Relaxed surfaces of Cu2HgSiTe4 (I-42m)

Miller indices refer to the conventional cell with roughly a = 6.2 Å, c = 12.0 Å. A slab's termination, or an adsorbate's site, needn't be the most stable one. Unless it was free, the lattice is the bulk crystal's, which may come from another functional.

A (001) slab (6 Cu, 3 Hg, 3 Si and 12 Te atoms), relaxed in r2SCAN+rVV10:
24
Lattice="6.1159 0 0 0 6.1159 0 0 0 31.9299" pbc="T T F"
Te 1.864 1.534 8.437
Cu 0 3.058 8.383
Te 4.252 4.582 8.437
Hg 0 0 9.995
Si 3.058 3.058 10.092
Te 4.488 1.656 11.67
Te 1.628 4.46 11.67
Cu 3.058 0 12.996
Cu 0 3.058 13.039
Te 1.41 1.4 14.37
Te 4.706 4.716 14.37
Si 0 0 15.965
Hg 3.058 3.058 15.965
Te 4.706 1.4 17.56
Te 1.41 4.716 17.56
Cu 3.058 0 18.934
Cu 0 3.058 18.891
Te 1.628 1.656 20.26
Te 4.488 4.46 20.26
Si 3.058 3.058 21.837
Hg 0 0 21.935
Te 4.252 1.534 23.493
Cu 0 3.058 23.547
Te 1.864 4.582 23.493

A (001) slab (6 Cu, 3 Hg, 3 Si and 12 Te atoms), relaxed in r2SCAN+rVV10 with the first 12 atoms held:
24
Lattice="6.1159 0 0 0 6.1159 0 0 0 30.3348" pbc="T T F"
Hg 0 0 11.425
Si 3.058 3.058 11.425
Te 4.461 1.655 13.02
Te 1.655 4.461 13.02
Cu 3.058 0 14.37
Cu 0 3.058 14.37
Te 1.403 1.403 15.72
Te 4.712 4.712 15.72
Si 0 0 17.315
Hg 3.058 3.058 17.315
Te 4.712 1.403 18.91
Te 1.403 4.712 18.91
Te 5.122 0.994 7.24
Te 0.994 5.122 7.24
Cu 3.058 0 8.418
Cu 0 3.058 8.418
Te 1.678 1.678 9.829
Te 4.437 4.437 9.829
Cu 3.058 0 20.234
Cu 0 3.058 20.234
Te 1.835 1.835 21.598
Te 4.281 4.281 21.598
Hg 0 0 22.684
Si 3.058 3.058 23.475

A (001) slab (6 Cu, 3 Hg, 3 Si and 12 Te atoms), relaxed in r2SCAN+rVV10 with the first 12 atoms held:
24
Lattice="6.1159 0 0 0 6.1159 0 0 0 30.3348" pbc="T T F"
Hg 0 0 11.425
Si 3.058 3.058 11.425
Te 4.461 1.655 13.02
Te 1.655 4.461 13.02
Cu 3.058 0 14.37
Cu 0 3.058 14.37
Te 1.403 1.403 15.72
Te 4.712 4.712 15.72
Si 0 0 17.315
Hg 3.058 3.058 17.315
Te 4.712 1.403 18.91
Te 1.403 4.712 18.91
Te 5.121 0.995 7.248
Te 0.995 5.121 7.248
Cu 3.058 0 8.417
Cu 0 3.058 8.417
Te 1.681 1.681 9.826
Te 4.435 4.435 9.826
Cu 3.058 0 20.237
Cu 0 3.058 20.237
Te 1.816 1.816 21.598
Te 4.3 4.3 21.598
Hg 0 0 22.799
Si 3.058 3.058 23.449

A (101) slab (12 Cu, 6 Hg, 6 Si and 24 Te atoms), relaxed in r2SCAN+rVV10 with the first 22 atoms held:
48
Lattice="7.3071 0 0 -2.1882 11.1092 0 0 0 30.5438" pbc="T T F"
Te 1.286 4.32 11.825
Te 3.845 9.874 11.825
Hg 4.748 1.179 12.558
Hg 0 6.734 12.558
Te 2.077 0.588 13.291
Te 4.637 6.143 13.291
Cu 1.094 2.863 13.915
Cu 3.654 8.417 13.915
Te 6.033 2.409 14.761
Te 1.286 7.963 14.761
Si 4.748 4.546 15.272
Si 0 10.101 15.272
Te 2.287 4.135 15.782
Te 4.847 9.689 15.782
Cu 5.842 0.675 16.629
Cu 1.094 6.23 16.629
Te 6.033 5.499 17.252
Te 1.286 11.054 17.252
Hg 2.188 2.359 17.986
Hg 4.748 7.913 17.986
Te 6.825 1.767 18.719
Te 2.077 7.322 18.719
Te 2.262 10.139 7.733
Te 0.014 4.926 7.768
Hg 6.788 0.145 8.23
Cu 4.008 1.186 8.931
Te 3.651 6.641 9.102
Cu -1.161 6.731 9.068
Te 1.477 1.407 9.393
Si 0.042 3.558 9.756
Si 2.547 8.724 9.914
Te 4.918 2.981 10.383
Te 0.033 8.516 10.362
Cu 3.631 5.116 11.141
Cu -1.111 10.66 11.168
Cu 5.979 4.088 19.401
Cu 1.126 9.614 19.391
Te 3.533 3.621 20.103
Te -1.281 9.152 20.192
Si 2.089 5.649 20.648
Si 7.004 0.257 20.764
Te 4.435 0.01 21.178
Te -0.201 5.092 21.452
Cu 5.547 7.059 21.468
Cu 2.65 1.833 21.572
Hg 2.631 8.788 22.345
Te 3.465 6.321 22.733
Te 0.656 1.135 22.833

A (102) slab (10 Cu, 5 Hg, 5 Si and 20 Te atoms), relaxed in r2SCAN+rVV10:
40
Lattice="6.1159 0 0 0 16.9819 0 0 0 23.0958" pbc="T T F"
Te 1.755 2.39 6.882
Te 1.384 6.483 7.081
Te 1.44 10.572 7.241
Te 1.651 14.672 7.259
Hg 0.414 0.221 7.753
Cu 0.487 4.28 7.869
Si 0.334 8.522 7.963
Cu 0.316 12.683 7.991
Cu 2.769 2.055 9.192
Te 4.323 12.592 9.294
Te 4.642 3.89 9.389
Cu 2.837 10.507 9.416
Si 2.977 14.757 9.379
Hg 2.949 6.096 9.481
Te 4.555 8.558 9.544
Te 4.295 16.936 9.48
Te 1.311 1.989 11.331
Cu 5.966 16.869 11.403
Si 5.986 4.086 11.548
Hg 6.046 12.577 11.548
Te 1.528 14.913 11.494
Te 1.528 10.24 11.602
Cu 5.966 8.284 11.693
Te 1.311 6.183 11.765
Hg 2.949 2.076 13.615
Te 4.295 8.218 13.616
Te 4.555 16.595 13.552
Te 4.642 4.282 13.707
Si 2.977 10.396 13.717
Cu 2.837 14.646 13.68
Te 4.323 12.561 13.802
Cu 2.769 6.116 13.904
Cu 0.316 12.47 15.105
Si 0.334 16.631 15.132
Cu 0.487 3.892 15.227
Hg 0.414 7.951 15.343
Te 1.651 10.481 15.837
Te 1.44 14.581 15.855
Te 1.384 1.688 16.015
Te 1.755 5.781 16.214

A (103) slab (8 Cu, 4 Hg, 4 Si and 16 Te atoms), relaxed in r2SCAN+rVV10 with the first 12 atoms held:
32
Lattice="6.1159 0 0 -3.0579 10.9019 0 0 0 27.2349" pbc="T T F"
Hg 3.058 0.609 11.26
Te 4.712 2.863 11.709
Cu 3.058 4.773 12.086
Te -1.655 6.895 12.328
Si 3.058 8.938 12.912
Te 1.403 0.078 13.496
Cu 0 2.2 13.738
Te 1.655 4.11 14.116
Hg 0 6.364 14.565
Te 1.655 8.618 15.013
Cu 0 10.529 15.391
Te 4.461 1.748 15.633
Te 4.945 3.553 7.428
Te -1.107 7.999 7.958
Cu 3.185 2.085 8.167
Hg 3.493 5.836 8.541
Te 1.251 0.946 9.045
Cu -2.555 9.392 9.353
Si 0.037 3.137 9.606
Te 1.36 5.241 10.223
Cu -0.209 7.357 10.256
Te 1.586 9.176 10.846
Si 3.047 3.779 16.226
Te 4.426 5.859 16.782
Cu 2.968 7.934 17.114
Te -1.472 9.88 17.39
Hg 0.021 1.435 17.924
Cu 0.429 5.558 18.038
Te 1.817 3.503 18.41
Si 0.476 9.655 18.9
Te 1.532 7.474 19.204
Te 4.458 0.633 20.074
